Relaxed surfaces of CuTlS2 (I-42d)

Miller indices refer to the conventional cell with roughly a = 5.6 Å, c = 11.3 Å. A slab's termination, or an adsorbate's site, needn't be the most stable one. Unless it was free, the lattice is the bulk crystal's, which may come from another functional.

A (102) slab with H added as an adsorbate (8 Cu, 1 H, 16 S and 8 Tl atoms), relaxed in RPBE with the first 16 atoms held:
33
Lattice="5.7668 0 0 0 16.3406 0 0 0 20.9184" pbc="T T F"
Tl 3.298 1.964 5.461
S 1.523 4.348 5.863
S 1.812 8.221 6.145
S 1.215 0.027 6.23
S 1.367 12.029 6.25
Cu 2.552 6.151 6.62
Cu 2.562 10.217 6.727
Tl 2.501 14.256 6.657
Tl 0.139 3.962 7.955
Tl 0.008 8.199 8.009
S 4.344 10.454 8.095
Cu 0.037 12.294 8.131
Cu 0.103 0.141 8.232
S 4.135 6.121 8.227
S 4.609 14.307 8.249
S 4.381 1.879 8.324
Cu 2.878 1.967 10.067
S 1.476 0.15 10.159
S 1.822 4.068 10.165
S 1.242 12.275 10.199
Cu 2.964 6.156 10.289
S 1.439 7.954 10.341
Tl 2.877 10.204 10.406
Tl 3.029 14.417 10.438
Cu 5.408 8.185 11.718
Tl 5.606 4.367 11.816
Cu 5.421 12.231 11.801
S 4.338 1.978 12.08
S 4.184 6.408 12.244
S 4.636 10.177 12.302
S 4.345 14.007 12.591
H 3.523 2.405 13.076
Tl 0.611 16.05 13.071

A (102) slab with H added as an adsorbate (8 Cu, 1 H, 16 S and 8 Tl atoms), relaxed in RPBE with the first 16 atoms held:
33
Lattice="5.7668 0 0 0 16.3406 0 0 0 20.9184" pbc="T T F"
Tl 3.298 1.964 5.461
S 1.523 4.348 5.863
S 1.812 8.221 6.145
S 1.215 0.027 6.23
S 1.367 12.029 6.25
Cu 2.552 6.151 6.62
Cu 2.562 10.217 6.727
Tl 2.501 14.256 6.657
Tl 0.139 3.962 7.955
Tl 0.008 8.199 8.009
S 4.344 10.454 8.095
Cu 0.037 12.294 8.131
Cu 0.103 0.141 8.232
S 4.135 6.121 8.227
S 4.609 14.307 8.249
S 4.381 1.879 8.324
S 1.48 0.141 10.131
Cu 3.108 1.72 10.232
S 1.73 4.128 10.19
Cu 2.854 6.124 10.171
S 1.228 12.262 10.204
S 1.475 7.996 10.323
Tl 2.916 10.234 10.423
Tl 3.001 14.39 10.454
Cu 5.524 8.368 11.725
Tl 5.566 3.768 11.831
Cu 5.423 12.25 11.825
S 4.458 6.338 11.956
S 3.935 1.96 12.328
S 4.57 10.222 12.41
S 4.316 14.006 12.596
Tl 0.377 16.272 13.036
H 3.702 6.294 13.083

A (102) slab (8 Cu, 16 S and 8 Tl atoms), relaxed in RPBE with the first 16 atoms held:
32
Lattice="5.7668 0 0 0 16.3406 0 0 0 20.9184" pbc="T T F"
Tl 3.298 1.964 5.461
S 1.523 4.348 5.863
S 1.812 8.221 6.145
S 1.215 0.027 6.23
S 1.367 12.029 6.25
Cu 2.552 6.151 6.62
Cu 2.562 10.217 6.727
Tl 2.501 14.256 6.657
Tl 0.139 3.962 7.955
Tl 0.008 8.199 8.009
S 4.344 10.454 8.095
Cu 0.037 12.294 8.131
Cu 0.103 0.141 8.232
S 4.135 6.121 8.227
S 4.609 14.307 8.249
S 4.381 1.879 8.324
S 1.498 0.163 10.092
Cu 2.985 1.906 10.187
S 1.73 4.078 10.167
S 1.256 12.264 10.193
Cu 2.921 6.09 10.289
S 1.462 7.933 10.322
Tl 2.896 10.186 10.412
Tl 3.028 14.422 10.466
Cu 5.445 8.167 11.691
Tl 5.389 4.126 11.759
Cu 5.439 12.237 11.802
S 4.107 2.01 12.182
S 4.252 6.354 12.166
S 4.7 10.164 12.275
S 4.405 14.036 12.559
Tl 0.431 0.073 12.961
